Relaxed crystal structures

Sn2Ta2O9 (C2/c), relaxed in r2SCAN:
{"group": "C2/c", "cell": {"a": 23.279, "b": 4.847, "c": 5.626, "beta": 99.85}, "sites": [["Sn", "8f", 0.1924, 0.2463, 0.1183], ["Ta", "8f", 0.0754, 0.2514, 0.3716], ["O", "8f", 0.2257, 0.5692, 0.3408], ["O", "8f", 0.1589, 0.9196, 0.9011], ["O", "8f", 0.1115, 0.5588, 0.5758], ["O", "8f", 0.0587, 0.9527, 0.124], ["O", "4e", 0, 0.4026, 0.25]]}

Ti2Ta2O9 (Cmmm), relaxed in r2SCAN:
{"group": "Cmmm", "cell": {"a": 3.855, "b": 22.566, "c": 3.793}, "sites": [["Ta", "4i", 0, 0.0845, 0], ["Ti", "4j", 0, 0.1992, 0.5], ["O", "2a", 0, 0, 0], ["O", "4j", 0, 0.1079, 0.5], ["O", "4i", 0, 0.4142, 0], ["O", "4i", 0, 0.1804, 0], ["O", "4j", 0, 0.2846, 0.5]]}

Ge2Ta2O9 (R-3c), relaxed in r2SCAN:
{"group": "R-3c", "cell": {"a": 4.887, "c": 40.333}, "sites": [["Ta", "12c", 0, 0, 0.0564], ["Ge", "12c", 0, 0, 0.3334], ["O", "36f", 0.348, 0.0008, 0.0254], ["O", "18e", 0.3679, 0, 0.25]]}

Hf2Ta2O9 (P2/m), relaxed in r2SCAN:
{"group": "P2/m", "cell": {"a": 3.931, "b": 3.91, "c": 11.974, "beta": 100}, "sites": [["Ta", "2m", 0.1254, 0, 0.1609], ["Hf", "2n", 0.1889, 0.5, 0.3864], ["O", "1a", 0, 0, 0], ["O", "2n", 0.1133, 0.5, 0.2002], ["O", "2m", 0.5962, 0, 0.1649], ["O", "2m", 0.1736, 0, 0.3403], ["O", "2n", 0.7148, 0.5, 0.4331]]}

Sn2Ta2O9 (P2/m), relaxed in r2SCAN:
{"group": "P2/m", "cell": {"a": 3.93, "b": 3.871, "c": 11.941, "beta": 99.96}, "sites": [["Ta", "2m", 0.1261, 0, 0.1614], ["Sn", "2n", 0.1906, 0.5, 0.3893], ["O", "1a", 0, 0, 0], ["O", "2n", 0.1152, 0.5, 0.205], ["O", "2m", 0.5952, 0, 0.163], ["O", "2m", 0.1735, 0, 0.3427], ["O", "2n", 0.7144, 0.5, 0.4323]]}

Hf2Ta2O9 (Amm2), relaxed in r2SCAN:
{"group": "Amm2", "cell": {"a": 3.91, "b": 23.6, "c": 3.929}, "sites": [["Ta", "4d", 0, 0.0805, 0.038], ["Hf", "4e", 0.5, 0.1932, -0.016], ["O", "2a", 0, 0, 0.0016], ["O", "4e", 0.5, 0.1001, 0.0058], ["O", "4d", 0, 0.0825, 0.5076], ["O", "4d", 0, 0.1702, -0.007], ["O", "4e", 0.5, 0.2166, 0.4852]]}

Hf2Ta2O9 (C2/c), relaxed in r2SCAN:
{"group": "C2/c", "cell": {"a": 23.423, "b": 4.889, "c": 5.67, "beta": 100.02}, "sites": [["Hf", "8f", 0.1918, 0.2481, 0.1145], ["Ta", "8f", 0.0755, 0.249, 0.3659], ["O", "8f", 0.2265, 0.5672, 0.3397], ["O", "8f", 0.1585, 0.9204, 0.8972], ["O", "8f", 0.1107, 0.5542, 0.5688], ["O", "8f", 0.0591, 0.9558, 0.1162], ["O", "4e", 0, 0.3965, 0.25]]}
